Relaxed structures from a DFT study of these cases:
- Hf on Zn's site near the interface of amorphous Al2O3 on amorphous InGaZn4O7
- Hf on Zn's site with added H near the interface of amorphous Al2O3 on amorphous InGaZn4O7

They can include metastable forms and reference structures, such as a clean host or a free molecule. Learned potentials proposed many of the starting structures, and made any amorphous part.

A periodic cell (Al52Ga11HfIn11O155Zn43, charge +2), relaxed in r2SCAN:
273
Lattice="11 0 0 0 11 0 0 0 25.5228" pbc="T T T"
O 2.186 0.317 0.029
Zn 3.592 4.406 0.034
Al 3.624 1.349 0.052
Zn 0.547 1.314 0.15
O 5.539 3.904 0.163
O 8.554 7.743 0.184
Zn 2.279 6.944 0.339
Al 10.677 4.58 0.352
Zn 10.518 7.9 0.39
Zn 5.102 8.646 0.391
Ga 6.657 0.505 0.513
In 7.537 5.811 0.63
O 7.01 9.733 0.602
O 3.224 8.829 0.793
Zn 8.638 2.313 1.41
O 3.012 5.603 1.44
O 6.033 7.197 1.452
O 4 1.851 1.716
O 10.443 1.559 1.821
O 6.896 1.369 2.128
O 7.773 4 2.051
O 10.858 4.47 2.148
O 0.905 7.597 2.085
In 7.765 8.449 2.122
In 5.722 3.191 2.243
Zn 4.472 6.52 2.375
Zn 1.373 5.694 2.555
O 8.755 6.631 2.625
Zn 2.39 8.868 2.609
Zn 10.723 10.884 2.726
O 9.567 9.356 2.969
O 1.716 10.678 3.018
Ga 3.108 0.946 3.054
Zn 0.376 2.759 3.142
O 4.88 4.857 3.293
Zn 10.494 7.65 3.452
In 8.994 4.801 3.597
O 3.839 7.912 3.641
O 7 9.587 3.672
O 2.19 2.397 3.826
Zn 6.347 0.629 3.851
O 4.428 10.969 3.899
O 5.495 2.505 4.383
O 1.967 5.462 4.432
Zn 5.303 8.984 4.417
Ga 8.706 10.016 4.608
O 10.244 3.374 4.689
In 3.451 3.839 4.659
Zn 5.805 5.726 4.742
O 10.349 0.159 4.754
O 1.004 8.427 4.807
Zn 1.159 10.392 4.998
O 9.993 6.362 5.07
Zn 2.639 7.271 5.057
O 7.621 5.013 5.246
O 7.724 0.451 5.336
O 6.416 7.359 5.493
In 0.411 4.816 5.735
Zn 4.335 0.448 5.78
Zn 9.477 1.581 5.837
Ga 8.201 6.867 5.836
O 8.945 8.7 5.925
In 6.485 3.253 6.104
O 4.682 4.715 6.061
O 2.462 0.13 6.248
O 5.203 9.694 6.28
In 10.864 7.989 6.506
O 1.877 3.542 6.6
O 3.275 7.645 6.85
Zn 6.74 10.795 6.896
Zn 1.553 1.625 6.995
O 8.261 2.538 7.042
Zn 5.25 7.92 7.044
O 5.452 1.436 7.087
O 0.592 6.171 7.406
O 10.735 1.332 7.524
Zn 2.882 9.539 7.465
O 8.659 6.83 7.726
O 0.937 9.159 7.787
Zn 4.614 5.051 7.969
O 6.183 3.952 8.167
Zn 2.275 6.865 8.322
Zn 9.735 2.816 8.407
Ga 1.972 3.816 8.467
Zn 7.276 5.526 8.537
O 5.678 6.73 8.505
Zn 4.238 1.143 8.606
Zn 6.869 2.179 8.614
Zn 0.187 10.746 8.558
O 7.156 10.195 8.675
O 2.612 2.122 8.849
Zn 10.265 5.702 8.841
In 8.343 8.527 8.909
O 3.994 10.221 8.95
O 3.067 5.127 9.113
O 0.314 3.854 9.225
O 8.74 4.551 9.257
O 9.707 9.931 9.669
O 8.451 1.98 9.815
O 5.66 1.354 10.02
O 2.651 7.671 10.027
O 1.351 0.004 10.144
Zn 5.77 10.328 10.132
Zn 5.406 7.255 10.309
Ga 8.637 0.273 10.447
O 10.748 6.438 10.52
O 7.53 7.547 10.571
In 2.963 9.632 10.722
Ga 8.318 3.615 10.784
In 2.181 1.762 10.971
Ga 1.234 7.225 11.132
Zn 0.347 4.534 11.188
Zn 3.49 5.062 11.316
O 6.638 3.824 11.432
O 5.044 8.871 11.367
Zn 10.996 10.242 11.357
Ga 5.426 2.422 11.488
O 3.753 3.174 11.498
O 7.368 10.389 11.493
O 9.882 0.698 11.797
O 3.466 0.312 11.879
O 5.013 6.156 11.918
O 9.574 4.1 11.979
O 1.139 8.857 11.964
O 0.884 2.849 12.137
O 1.824 5.755 12.137
Hf 7.525 8.499 12.302
Zn 6.535 5.278 12.78
Ga 10.134 2.444 13.015
Zn 4.594 7.752 13.031
O 9.256 9.126 12.951
Zn 8.532 0.064 13.22
O 8.296 2.031 13.19
O 5.513 1.668 13.269
Al 4.032 0.545 13.508
Zn 9.647 5.483 13.474
O 7.987 6.54 13.452
Zn 0.014 8.675 13.627
O 2.911 7.583 13.881
Al 1.932 6.072 13.995
O 6.325 8.343 14.04
Zn 1.534 2.698 14.108
O 0.112 6.771 14.09
O 0.022 1.319 14.226
Zn 4.263 3.232 14.175
O 2.736 4.443 14.234
Ga 6.996 2.455 14.339
O 3.088 1.631 14.41
O 10.382 3.916 14.371
O 6.238 4.17 14.366
O 4.214 9.98 14.365
O 7.236 10.67 14.675
O 1.216 9.735 14.762
Al 2.804 8.969 14.975
Al 7.578 7.396 15.059
Al 5.784 9.82 15.262
Al 0.31 0.133 15.439
O 9.113 7.856 15.848
O 1.635 6.018 15.853
O 7.65 1.901 15.976
O 4.273 5.731 16.008
Al 0.015 6.815 15.955
O 9.682 10.51 15.969
Al 8.069 0.215 16.12
Al 10.686 3.878 16.087
Al 2.809 4.564 16.108
Al 5.851 4.815 16.1
O 4.697 3.25 16.161
O 1.415 3.312 16.201
O 6.767 6.412 16.204
O 5.324 0.16 16.579
O 10.049 5.495 16.612
O 3.164 8.423 16.596
O 6.391 8.884 16.655
O 0.904 0.615 16.938
O 0.347 8.248 17.021
Al 9.77 9.051 16.982
O 7.343 4.231 17.061
Al 4.869 1.804 17.151
O 9.801 2.967 17.246
Al 1.62 2.046 17.465
Al 3.553 6.52 17.466
Al 7.928 2.627 17.623
Al 8.567 5.369 17.613
Al 6.421 7.456 17.806
Al 1.905 8.667 17.842
O 7.7 10.932 17.826
O 3.28 1.574 17.925
O 2.983 4.773 17.888
Al 6.039 10.23 18.002
O 6.161 2.35 18.293
O 5.061 6.489 18.439
O 7.788 6.628 18.585
O 2.443 7.227 18.648
O 9.515 9.446 18.69
O 2.165 10.084 18.82
O 1.089 2.948 18.889
O 8.808 1.892 19.094
Al 10.211 3.079 19.107
O 5.899 8.793 19.052
Al 3.291 0.379 19.244
O 9.153 4.57 19.154
O 5.05 0.128 19.333
Al 8.928 0.134 19.285
Al 2.475 4.186 19.449
Al 5.713 3.128 19.784
O 3.907 3.142 20.1
O 6.456 4.708 20.12
O 1.139 5.29 20.085
Al 5.197 5.947 20.121
Al 10.007 8.503 20.084
Al 8.174 5.635 20.2
O 0.733 8.411 20.153
O 10.665 0.254 20.29
Al 2.026 6.967 20.354
Al 1.173 10.153 20.432
O 9.336 6.997 20.494
Al 5.008 8.67 20.588
O 7.728 10.809 20.589
O 3.566 5.615 20.653
O 2.437 0.438 20.804
Al 6.074 0.365 20.865
O 10.556 3.024 20.947
O 3.285 8.365 20.996
O 5.841 2.075 21.19
O 5.848 7.196 21.204
Al 0.585 4.354 21.442
Al 10.736 1.429 21.692
O 9.52 9.195 21.666
O 5.28 10.007 21.679
Al 4.167 2.656 21.867
O 2.208 3.74 22.075
O 8.368 5.565 22.063
O 1.821 6.644 22.158
Al 9.025 7.31 22.217
Al 8.386 10.484 22.254
O 0.955 10.062 22.375
O 9.222 1.132 22.536
Al 3.286 5.359 22.525
Al 2.341 0.317 22.599
O 3.927 1.168 22.816
O 4.698 4.102 22.822
Al 2.956 8.092 22.766
O 6.83 0.324 23.036
O 1.051 1.609 22.977
O 10.797 4.808 22.979
O 7.625 7.959 23.019
Al 5.963 7.247 23.095
O 4.198 6.856 23.178
Al 8.966 4.574 23.349
O 10.427 7.502 23.315
O 7.554 3.386 23.398
Al 10.613 9.325 23.386
Al 5.065 10.582 23.407
O 3.254 9.854 23.515
Al 7.891 1.667 23.561
Al 0.811 6.358 23.669
Al 1.641 3.268 23.803
O 8.966 9.954 23.922
Al 6.041 4.225 23.979
O 2.28 5.103 24.108
O 5.755 8.88 24.114
O 6.514 5.894 24.208
O 1.92 7.879 24.244
Al 7.697 8.898 24.569
O 3.01 2.748 24.803
Al 2.126 9.575 25.035
O 5.053 0.415 25.108
O 0.382 3.16 25.121
O 9.07 4.737 25.133
O 0.296 9.564 25.111
O 8.026 1.487 25.288
O 0.345 6.143 25.445

A periodic cell (Al52Ga11HfIn11O155Zn43, charge +2), relaxed in HSE06:
273
Lattice="11 0 0 0 11 0 0 0 25.5228" pbc="T T T"
O 2.192 0.317 0.004
Al 3.632 1.349 0.02
Zn 3.584 4.381 0.028
Zn 0.567 1.337 0.171
O 5.53 3.888 0.151
O 8.571 7.766 0.189
Al 10.704 4.591 0.32
Zn 2.296 6.944 0.301
Zn 10.539 7.907 0.383
Zn 5.107 8.655 0.37
Ga 6.661 0.511 0.488
In 7.581 5.844 0.631
O 7.016 9.741 0.584
O 3.214 8.83 0.76
Zn 8.629 2.335 1.377
O 3.016 5.611 1.421
O 6.044 7.215 1.429
O 3.973 1.89 1.675
O 10.436 1.583 1.821
O 7.778 4.027 2.037
O 6.888 1.388 2.092
O 10.874 4.499 2.108
O 0.866 7.62 2.08
In 7.751 8.473 2.125
In 5.735 3.217 2.232
Zn 4.476 6.542 2.355
Zn 1.369 5.728 2.536
O 8.725 6.644 2.614
Zn 2.354 8.906 2.572
Zn 10.663 10.931 2.779
Ga 3.062 0.99 3.006
O 9.522 9.383 3.011
O 1.671 10.715 3.017
Zn 0.344 2.826 3.143
O 4.907 4.902 3.295
Zn 10.472 7.684 3.472
In 8.942 4.839 3.62
O 3.799 7.931 3.599
O 6.962 9.589 3.677
O 4.4 0.034 3.821
Zn 6.327 0.658 3.826
O 2.189 2.463 3.795
O 5.541 2.551 4.343
O 1.95 5.489 4.434
Zn 5.241 9.009 4.4
In 3.458 3.9 4.576
O 10.22 3.455 4.676
Ga 8.645 10.012 4.652
O 10.276 0.182 4.807
Zn 5.787 5.751 4.82
O 0.97 8.439 4.82
Zn 1.093 10.406 5.017
O 9.954 6.396 5.089
Zn 2.636 7.32 5.055
O 7.598 5.021 5.284
O 7.66 0.446 5.375
O 6.393 7.385 5.584
Zn 4.225 0.53 5.687
In 0.384 4.875 5.732
Ga 8.167 6.872 5.911
Zn 9.405 1.546 5.962
O 8.912 8.707 5.969
In 6.437 3.232 6.145
O 4.633 4.678 6.055
O 2.376 0.244 6.201
O 4.98 9.741 6.191
In 10.83 8.019 6.521
O 1.751 3.616 6.702
O 3.263 7.68 6.852
Zn 6.545 10.814 6.855
O 5.344 1.478 7.004
Zn 1.481 1.692 7.01
O 8.196 2.52 7.16
Zn 5.305 8.086 7.175
O 0.521 6.212 7.445
Zn 2.837 9.601 7.383
O 10.68 1.461 7.625
O 0.842 9.339 7.673
O 8.651 6.833 7.794
Zn 4.629 5.13 7.941
O 6.183 4.004 8.162
Zn 2.272 6.846 8.256
O 6.683 9.7 8.417
Ga 1.931 3.862 8.541
Zn 4.201 1.224 8.56
Zn 9.687 2.878 8.574
O 5.652 6.742 8.554
Zn 0.064 10.81 8.606
Zn 7.277 5.535 8.669
Zn 6.958 2.335 8.765
O 2.531 2.155 8.908
Zn 10.227 5.735 8.915
In 8.27 8.587 8.91
O 3.841 10.332 8.912
O 3.087 5.147 9.121
O 0.34 4.045 9.431
O 8.736 4.536 9.458
O 9.505 10.082 9.675
O 5.658 1.416 9.925
O 2.418 7.716 9.927
O 8.546 2.038 10.066
Zn 5.67 10.282 10.083
O 1.196 0.003 10.23
Zn 5.46 7.305 10.366
O 10.497 7.003 10.459
O 7.569 7.354 10.516
In 2.859 9.646 10.65
Ga 8.562 0.348 10.775
In 2.153 1.721 10.989
Ga 8.368 3.616 11.149
Zn 3.485 5.088 11.215
Ga 1.198 7.251 11.159
O 4.757 8.866 11.245
Ga 5.375 2.438 11.414
O 6.565 3.874 11.4
Zn 0.375 4.387 11.402
Zn 10.878 10.098 11.365
O 7.146 10.434 11.358
O 3.69 3.178 11.502
O 3.464 0.317 11.833
Hf 8.958 6.954 11.79
O 9.541 4.92 11.94
O 4.944 6.172 11.927
O 0.682 2.641 12.142
O 1.714 5.716 12.075
O 1.151 8.844 12.051
O 9.744 0.384 12.169
O 9.339 8.629 12.743
Zn 6.33 5.229 12.842
O 8.447 2.606 12.897
Zn 4.707 7.881 12.985
Zn 7.658 9.692 13.031
Ga 10.178 1.934 13.137
O 5.606 1.614 13.153
Al 4.095 0.501 13.44
O 7.989 6.261 13.584
Zn 0.056 8.624 13.721
O 2.966 7.511 13.862
Zn 9.596 5.165 13.959
Al 1.973 6.027 14.034
Ga 7.101 2.376 14.14
O 0.136 6.663 14.138
O 6.36 8.354 14.087
Zn 1.563 2.644 14.181
Zn 4.297 3.202 14.162
O 2.723 4.39 14.232
O 3.177 1.614 14.332
O 0.228 1.155 14.363
O 10.518 3.632 14.431
O 6.194 4.045 14.375
O 4.226 9.946 14.353
O 7.19 10.687 14.629
O 1.255 9.607 14.887
Al 7.545 7.354 15.014
Al 2.861 8.871 14.974
Al 5.788 9.778 15.291
Al 0.368 10.985 15.586
O 7.818 1.892 15.782
O 9.09 7.786 15.819
O 1.695 5.952 15.901
O 9.705 10.389 15.945
Al 8.136 0.184 16.007
O 4.301 5.682 16.01
Al 0.086 6.727 15.994
Al 10.776 3.752 16.149
Al 5.866 4.761 16.099
O 4.601 3.233 16.194
Al 2.907 4.456 16.151
O 6.767 6.37 16.201
O 1.495 3.224 16.271
O 10.045 5.39 16.516
O 5.328 0.132 16.581
O 3.186 8.347 16.606
O 6.461 8.893 16.685
O 7.379 4.152 17.006
Al 9.727 8.948 16.984
O 0.858 0.557 17.085
Al 4.841 1.765 17.144
O 0.321 8.161 17.064
O 9.839 2.881 17.278
Al 3.554 6.481 17.455
Al 1.622 1.985 17.565
Al 7.955 2.525 17.556
Al 8.564 5.319 17.573
O 7.748 0.03 17.742
Al 6.438 7.442 17.799
Al 1.909 8.61 17.847
O 3.029 4.742 17.923
O 3.285 1.506 17.952
Al 6.109 10.242 18.003
O 6.171 2.323 18.223
O 5.064 6.507 18.439
O 7.811 6.593 18.539
O 2.439 7.175 18.642
O 9.476 9.429 18.669
O 2.217 10.019 18.817
O 1.097 2.945 18.937
O 8.783 1.904 19.119
Al 10.202 3.064 19.132
O 9.194 4.58 19.119
O 5.959 8.794 19.051
O 5.104 0.117 19.335
Al 8.955 0.144 19.262
Al 3.342 0.303 19.25
Al 2.512 4.189 19.493
Al 5.754 3.099 19.734
O 3.956 3.125 20.094
O 6.478 4.691 20.065
O 1.144 5.29 20.083
Al 5.209 5.921 20.104
O 0.732 8.404 20.124
Al 10.005 8.509 20.068
Al 8.193 5.628 20.165
O 10.678 0.248 20.255
Al 2.035 6.95 20.345
Al 1.185 10.136 20.413
O 9.315 7.013 20.468
O 3.581 5.584 20.64
Al 5.046 8.641 20.57
O 7.756 10.791 20.558
O 2.453 0.407 20.775
Al 6.114 0.348 20.886
O 10.543 3.019 20.958
O 3.317 8.337 20.972
O 5.903 2.071 21.154
O 5.869 7.162 21.19
Al 0.585 4.349 21.429
Al 10.756 1.413 21.674
O 9.536 9.192 21.651
O 5.305 9.977 21.663
Al 4.25 2.642 21.843
O 2.208 3.755 22.044
O 8.391 5.551 22.029
O 1.845 6.64 22.14
Al 9.032 7.299 22.196
Al 8.41 10.48 22.229
O 0.957 10.073 22.343
O 9.242 1.119 22.517
Al 3.297 5.341 22.51
Al 2.36 0.316 22.566
Al 2.985 8.076 22.74
O 3.964 1.149 22.76
O 4.725 4.089 22.811
O 1.079 1.61 22.933
O 6.841 0.329 22.977
O 10.805 4.811 22.964
O 7.642 7.937 23.017
Al 5.983 7.228 23.085
O 4.221 6.839 23.16
Al 8.975 4.581 23.337
O 10.442 7.495 23.277
O 7.571 3.386 23.393
Al 10.624 9.315 23.358
Al 5.073 10.567 23.381
Al 7.907 1.664 23.53
O 3.264 9.853 23.482
Al 0.825 6.358 23.642
Al 1.655 3.264 23.765
O 8.969 9.948 23.896
Al 6.056 4.221 23.987
O 2.295 5.097 24.086
O 5.77 8.877 24.093
O 6.54 5.885 24.212
O 1.939 7.88 24.204
Al 7.709 8.894 24.557
O 3.023 2.733 24.748
Al 2.129 9.576 24.995
O 5.062 0.414 25.076
O 0.403 3.165 25.091
O 9.09 4.751 25.118
O 0.308 9.555 25.068
O 8.027 1.482 25.255
O 0.368 6.156 25.414

A periodic cell (Al52Ga11HfIn11O155Zn43, charge +1, net moment 1 μB), relaxed in HSE06:
273
Lattice="11 0 0 0 11 0 0 0 25.5228" pbc="T T T"
Al 3.622 1.347 0.009
Zn 3.568 4.383 0.03
O 5.511 3.877 0.145
Zn 0.556 1.336 0.18
O 8.563 7.767 0.178
Al 10.693 4.582 0.322
Zn 2.25 6.97 0.35
Zn 10.52 7.9 0.397
Zn 5.094 8.643 0.374
Ga 6.644 0.503 0.49
O 7.007 9.734 0.581
In 7.58 5.836 0.652
O 3.203 8.843 0.762
Zn 8.614 2.316 1.387
O 3.002 5.609 1.416
O 6.024 7.213 1.423
O 3.96 1.875 1.664
O 10.422 1.562 1.81
O 7.758 4.002 2.032
O 6.87 1.377 2.089
O 10.866 4.48 2.106
O 0.871 7.606 2.072
In 7.743 8.462 2.129
In 5.713 3.208 2.241
Zn 4.468 6.526 2.363
Zn 1.365 5.697 2.556
O 8.684 6.603 2.562
Zn 2.359 8.902 2.59
Zn 10.663 10.913 2.78
Ga 3.06 0.983 3.011
O 9.524 9.356 3.011
O 1.67 10.707 3.003
Zn 0.333 2.802 3.149
O 4.886 4.886 3.3
Zn 10.493 7.68 3.488
In 8.931 4.82 3.613
O 3.798 7.923 3.602
O 6.968 9.587 3.678
O 4.402 0.015 3.808
Zn 6.332 0.649 3.828
O 2.179 2.45 3.791
O 5.517 2.532 4.353
O 1.938 5.482 4.443
Zn 5.241 9.008 4.401
In 3.437 3.885 4.618
O 10.197 3.414 4.683
Ga 8.653 10.011 4.661
O 10.283 0.174 4.797
Zn 5.783 5.746 4.811
O 0.98 8.443 4.819
O 9.942 6.4 5.05
Zn 1.103 10.412 5.022
Zn 2.633 7.302 5.063
O 7.591 5.008 5.275
O 7.671 0.456 5.365
O 6.398 7.386 5.562
Zn 4.25 0.549 5.673
In 0.363 4.861 5.745
Zn 9.425 1.594 5.92
Ga 8.172 6.864 5.897
O 8.912 8.715 5.993
In 6.441 3.235 6.145
O 4.649 4.683 6.064
O 2.401 0.255 6.185
O 4.997 9.748 6.196
In 10.843 8.037 6.53
O 1.799 3.621 6.688
O 3.279 7.682 6.851
Zn 6.567 10.824 6.856
O 5.361 1.481 7.011
Zn 1.497 1.702 6.988
O 8.201 2.519 7.161
Zn 5.309 8.072 7.153
O 0.532 6.226 7.444
Zn 2.869 9.615 7.367
O 10.698 1.476 7.608
O 0.875 9.364 7.666
O 8.646 6.802 7.776
Zn 4.637 5.133 7.948
O 6.184 3.998 8.18
Zn 2.282 6.855 8.257
O 6.72 9.741 8.435
Ga 1.944 3.868 8.534
O 5.658 6.749 8.549
Zn 4.21 1.23 8.556
Zn 9.693 2.89 8.554
Zn 0.076 10.829 8.592
Zn 7.285 5.528 8.65
Zn 6.968 2.321 8.758
O 2.55 2.168 8.924
Zn 10.234 5.736 8.901
In 8.303 8.591 8.856
O 3.861 10.337 8.912
O 3.097 5.152 9.136
O 0.355 4.049 9.433
O 8.742 4.545 9.472
O 9.525 10.087 9.682
O 5.661 1.423 9.933
O 2.433 7.721 9.934
O 8.564 2.041 10.068
Zn 5.693 10.289 10.083
O 1.211 0.012 10.228
Zn 5.48 7.321 10.358
O 10.51 7.003 10.461
O 7.579 7.386 10.505
In 2.872 9.657 10.639
Ga 8.573 0.347 10.77
In 2.163 1.733 10.989
Ga 8.38 3.62 11.143
Zn 3.496 5.097 11.202
Ga 1.21 7.252 11.16
O 4.769 8.876 11.247
Zn 10.887 10.092 11.338
Ga 5.386 2.44 11.419
O 6.579 3.871 11.418
Zn 0.385 4.393 11.395
O 7.144 10.475 11.387
O 3.706 3.189 11.548
O 3.466 0.323 11.841
Hf 8.96 6.959 11.771
O 9.551 4.927 11.944
O 4.956 6.18 11.924
O 1.723 5.722 12.091
O 1.155 8.846 12.055
O 9.757 0.373 12.172
O 0.69 2.647 12.154
Zn 6.341 5.236 12.838
O 9.337 8.62 12.755
O 8.461 2.609 12.907
Zn 4.712 7.886 12.976
Zn 7.668 9.696 13.032
Ga 10.184 1.923 13.126
O 5.607 1.621 13.17
Al 4.093 0.509 13.446
O 7.995 6.264 13.582
Zn 0.06 8.627 13.716
Zn 9.612 5.18 13.948
O 2.978 7.517 13.872
Al 1.985 6.034 14.042
Ga 7.107 2.385 14.14
Zn 4.295 3.208 14.131
O 6.357 8.357 14.092
Zn 1.558 2.657 14.178
O 2.725 4.395 14.246
O 0.155 6.671 14.166
O 3.171 1.619 14.34
O 0.216 1.175 14.386
O 10.535 3.659 14.441
O 6.198 4.052 14.377
O 4.226 9.955 14.359
O 7.195 10.681 14.639
O 1.256 9.616 14.888
Al 7.547 7.354 15.006
Al 2.862 8.882 14.975
Al 5.788 9.778 15.29
Al 0.369 10.991 15.592
O 7.816 1.894 15.788
O 9.074 7.796 15.828
O 1.725 5.963 15.926
Al 8.135 0.186 16.012
O 4.309 5.681 16.016
Al 0.115 6.726 16.012
O 9.707 10.396 15.955
Al 5.871 4.765 16.093
O 4.596 3.235 16.186
Al 10.782 3.763 16.157
Al 2.927 4.441 16.157
O 6.771 6.374 16.201
O 1.499 3.228 16.281
O 10.062 5.403 16.544
O 5.326 0.138 16.583
O 3.184 8.359 16.609
O 6.437 8.894 16.693
O 7.383 4.159 17.003
Al 9.725 8.95 16.984
O 0.862 0.556 17.093
Al 4.838 1.768 17.139
O 0.322 8.17 17.067
O 9.84 2.889 17.279
Al 3.538 6.479 17.448
Al 1.622 1.987 17.57
Al 7.955 2.534 17.553
Al 8.565 5.329 17.575
O 7.743 0.021 17.744
Al 6.428 7.444 17.798
Al 1.91 8.618 17.849
O 3.037 4.734 17.932
O 3.285 1.508 17.955
Al 6.101 10.242 18.006
O 6.168 2.328 18.218
O 5.05 6.515 18.439
O 7.799 6.593 18.545
O 2.428 7.175 18.64
O 9.475 9.426 18.671
O 2.218 10.021 18.824
O 1.093 2.944 18.944
O 8.78 1.901 19.112
Al 10.197 3.065 19.131
O 9.182 4.578 19.121
O 5.957 8.796 19.058
O 5.102 0.121 19.34
Al 8.949 0.141 19.26
Al 3.341 0.308 19.258
Al 2.511 4.19 19.503
Al 5.748 3.095 19.733
O 3.952 3.115 20.097
O 6.467 4.688 20.06
O 1.133 5.292 20.078
Al 5.199 5.918 20.098
O 0.728 8.406 20.126
Al 10.001 8.507 20.07
Al 8.182 5.628 20.167
O 10.672 0.249 20.255
Al 2.027 6.95 20.344
Al 1.179 10.138 20.418
O 9.312 7.009 20.467
O 3.571 5.576 20.635
Al 5.041 8.634 20.572
O 7.753 10.789 20.557
O 2.447 0.405 20.78
Al 6.112 0.344 20.897
O 10.531 3.02 20.955
O 3.312 8.328 20.971
O 5.904 2.07 21.153
O 5.864 7.154 21.187
Al 0.573 4.352 21.426
O 9.53 9.19 21.649
Al 10.748 1.415 21.673
O 5.298 9.97 21.662
Al 4.25 2.635 21.845
O 2.196 3.754 22.031
O 8.379 5.55 22.027
O 1.839 6.638 22.137
Al 9.027 7.296 22.197
Al 8.407 10.478 22.229
O 0.947 10.073 22.346
O 9.233 1.119 22.515
Al 3.288 5.333 22.509
Al 2.35 0.315 22.573
Al 2.981 8.065 22.744
O 3.96 1.142 22.756
O 4.719 4.086 22.806
O 1.072 1.613 22.922
O 6.833 0.324 22.966
O 10.791 4.812 22.958
O 7.634 7.939 23.01
Al 5.979 7.218 23.087
O 4.217 6.827 23.153
Al 8.961 4.581 23.339
O 10.439 7.492 23.27
O 7.56 3.382 23.388
Al 10.617 9.309 23.363
Al 5.064 10.553 23.382
Al 7.895 1.661 23.53
O 3.257 9.842 23.473
Al 0.824 6.353 23.647
Al 1.646 3.263 23.76
O 8.962 9.946 23.892
Al 6.046 4.218 23.993
O 2.28 5.088 24.075
O 5.759 8.868 24.092
O 6.54 5.88 24.211
O 1.94 7.867 24.21
Al 7.7 8.891 24.558
O 3.02 2.734 24.735
Al 2.12 9.571 24.992
O 5.05 0.406 25.066
O 0.396 3.161 25.084
O 9.081 4.744 25.115
O 0.3 9.54 25.067
O 8.009 1.472 25.251
O 0.352 6.149 25.411
O 2.178 0.32 25.483
